Relaxed point defects in InGa2Al3As6 (C222)

Each is one defect in a periodic cell, named by the atoms that it adds and removes. Nearby atoms may have rearranged, and its site needn't be the most stable one. Unless it was free, the lattice is the bulk crystal's, which may come from another functional.

As in place of one Ga atom (Al27As55Ga17In9, charge +2), relaxed in r2SCAN:
108
Lattice="8.625 -8.6226 -5.7325 8.625 8.6226 -5.7325 8.625 -8.6226 11.465" pbc="T T T"
As 15.753 -1.522 -9.947
Al 14.395 0.005 -8.609
As 13.025 -1.514 -7.24
As 18.762 -1.518 -7.227
As 15.825 -4.314 -7.145
In 11.542 0.039 -5.79
Ga 11.532 -5.764 -5.66
Ga 17.254 -5.738 -5.738
As 8.623 -2.897 -5.731
Ga 14.404 -2.896 -5.73
Ga 20.132 -2.906 -5.719
Ga 8.624 2.923 -5.728
Ga 11.503 5.73 -5.738
In 8.624 8.592 -5.731
As 7.176 -4.351 -4.312
As 12.967 -4.317 -4.316
As 18.687 -4.319 -4.319
As 10.073 4.312 -4.319
As 10.126 -7.146 -4.22
As 15.888 -7.117 -4.227
As 10.023 -1.493 -4.233
As 15.755 -1.509 -4.225
As 7.245 1.539 -4.221
As 13.001 1.506 -4.215
Al 11.517 -8.645 -2.852
Al 14.396 -5.724 -2.855
Al 20.106 -5.723 -2.874
Al 17.25 -2.925 -2.864
Al 14.382 -0.008 -2.864
Al 11.501 2.922 -2.865
Al 8.64 5.704 -2.86
Al 8.69 -5.735 -2.834
Al 11.526 -2.98 -2.846
Al 5.731 -2.87 -2.846
Al 8.569 0.023 -2.847
Al 5.743 2.94 -2.85
As 15.874 -10.14 -1.507
As 7.128 -7.099 -1.515
As 12.88 -7.116 -1.508
As 18.614 -7.117 -1.502
As 24.372 -7.144 -1.508
As 7.246 -1.51 -1.493
As 12.983 -1.511 -1.521
As 18.744 -1.508 -1.503
As 4.237 1.523 -1.508
As 10.01 1.493 -1.522
As 4.328 -4.312 -1.418
As 10.07 -4.315 -1.389
As 15.813 -4.318 -1.407
As 21.533 -4.315 -1.413
Ga 22.965 -5.763 -0.067
In 8.639 -8.622 0
In 14.377 -8.632 -0.004
In 20.134 -8.614 -0.015
Ga 5.754 -5.728 0.003
Ga 11.518 -5.745 0.013
Ga 17.248 -5.738 0.008
Ga 8.62 -2.901 0.018
Ga 14.366 -2.906 -0.007
Ga 20.096 -2.894 0.001
In 5.739 0.011 0.02
In 11.495 -0.011 0.009
In 17.234 0.001 0.008
Ga 14.356 2.876 -0.008
As 15.804 -12.938 1.394
As 7.183 -4.321 1.417
As 12.938 -4.314 1.417
As 18.677 -4.315 1.417
As 12.891 -10.135 1.527
As 18.626 -10.134 1.497
As 10.128 -7.112 1.513
As 15.867 -7.132 1.524
As 21.636 -7.101 1.513
As 4.253 -1.524 1.504
As 9.999 -1.521 1.51
As 15.738 -1.52 1.5
As 12.995 1.504 1.511
Al 17.185 -14.354 2.841
Al 20.145 -11.491 2.848
Al 14.351 -11.601 2.851
Al 11.494 -8.63 2.869
Al 17.309 -8.598 2.854
Al 8.626 -5.709 2.869
Al 14.378 -5.702 2.869
Al 20.134 -5.683 2.855
Al 5.751 -2.925 2.869
Al 11.498 -2.926 2.868
Al 17.237 -2.92 2.864
Al 8.626 -0.011 2.867
Al 14.358 -0.023 2.856
As 15.852 -10.112 4.237
As 7.122 -7.112 4.224
As 12.875 -7.115 4.218
As 18.63 -7.08 4.228
As 12.996 -1.524 4.232
As 18.747 -1.521 4.219
As 18.699 -12.969 4.319
As 4.312 -4.312 4.323
As 10.066 -4.32 4.322
As 15.803 -4.31 4.324
Ga 11.497 -5.727 5.734
Ga 8.624 -2.899 5.717
Ga 14.373 -2.892 5.741
In 14.332 -8.582 5.795
As 12.849 -10.136 7.246
As 12.924 -4.313 7.155
As 10.121 -7.096 7.251
Al 11.479 -8.616 8.613

Ga in place of one As atom (Al27As53Ga19In9, charge -2), relaxed in r2SCAN:
108
Lattice="8.625 -8.6226 -5.7325 8.625 8.6226 -5.7325 8.625 -8.6226 11.465" pbc="T T T"
As 15.756 -1.512 -9.992
Al 14.399 -0.018 -8.603
As 13.005 -1.519 -7.241
As 18.776 -1.542 -7.226
As 15.812 -4.306 -7.148
Ga 11.427 -5.814 -5.672
Ga 17.223 -5.739 -5.728
Ga 14.379 -2.892 -5.71
Ga 20.106 -2.916 -5.716
In 11.509 -0.024 -5.72
Ga 8.64 2.891 -5.737
Ga 14.358 2.876 -5.72
In 8.728 -8.511 -5.63
As 7.158 -4.292 -4.312
As 12.945 -4.311 -4.348
As 18.672 -4.336 -4.304
As 10.06 4.321 -4.323
As 15.85 -7.12 -4.218
As 9.998 -1.534 -4.223
As 15.776 -1.489 -4.234
As 7.262 1.504 -4.241
As 12.985 1.504 -4.198
Ga 10.159 -7.081 -4.122
Al 11.489 -8.625 -2.889
Al 17.237 -8.617 -2.858
Al 8.627 -5.721 -2.891
Al 14.347 -5.698 -2.867
Al 20.12 -5.717 -2.864
Al 11.505 -2.957 -2.872
Al 5.739 -2.908 -2.875
Al 17.241 -2.92 -2.864
Al 8.62 -0.018 -2.872
Al 14.379 -0.012 -2.862
Al 5.759 2.903 -2.873
Al 11.481 2.919 -2.862
Al 8.616 5.724 -2.87
As 15.869 -10.14 -1.5
As 7.095 -7.094 -1.497
As 12.901 -7.135 -1.488
As 18.622 -7.116 -1.502
As 24.377 -7.141 -1.52
As 7.241 -1.511 -1.496
As 12.994 -1.523 -1.509
As 18.752 -1.52 -1.509
As 4.253 1.531 -1.535
As 9.98 1.509 -1.508
As 4.312 -4.306 -1.407
As 10.041 -4.299 -1.397
As 15.809 -4.318 -1.41
As 21.566 -4.324 -1.418
As 12.933 4.3 -1.406
In 8.641 -8.609 -0.045
In 14.388 -8.61 0.025
In 20.139 -8.62 0.002
Ga 11.503 -5.731 -0.027
Ga 17.257 -5.726 0.004
Ga 2.872 -2.868 -0.009
Ga 8.636 -2.892 0.012
Ga 14.373 -2.899 0.003
Ga 20.134 -2.902 -0.005
In 5.703 0.002 -0.008
In 11.482 -0.011 -0.011
In 17.251 -0.011 0.006
As 15.813 -12.943 1.415
As 7.201 -4.336 1.418
As 12.934 -4.318 1.414
As 18.698 -4.319 1.412
As 12.876 -10.147 1.511
As 18.635 -10.134 1.5
As 10.139 -7.119 1.499
As 15.896 -7.106 1.533
As 21.646 -7.115 1.504
As 4.274 -1.547 1.529
As 9.993 -1.502 1.531
As 15.748 -1.52 1.511
As 12.984 1.498 1.497
Al 17.243 -14.327 2.889
Al 20.12 -11.552 2.868
Al 14.378 -11.545 2.866
Al 11.503 -8.63 2.863
Al 17.268 -8.626 2.874
Al 8.638 -5.724 2.861
Al 14.381 -5.7 2.874
Al 20.147 -5.71 2.864
Al 5.764 -2.946 2.86
Al 11.503 -2.917 2.87
Al 17.269 -2.918 2.87
Al 14.375 0.006 2.865
As 15.886 -10.142 4.222
As 7.127 -7.117 4.229
As 12.877 -7.115 4.224
As 18.652 -7.118 4.229
As 13.006 -1.518 4.225
As 18.719 -1.508 4.227
As 18.707 -12.937 4.306
As 10.06 -4.314 4.319
As 15.819 -4.308 4.322
Ga 14.406 -14.361 5.717
Ga 17.255 -11.555 5.725
In 14.379 -8.636 5.73
Ga 5.746 -5.736 5.737
Ga 11.49 -5.74 5.737
Ga 8.621 -2.897 5.737
Ga 14.378 -2.897 5.753
As 12.93 -4.329 7.14
As 12.857 -10.123 7.239
As 10.112 -7.116 7.245
Al 11.49 -8.625 8.62
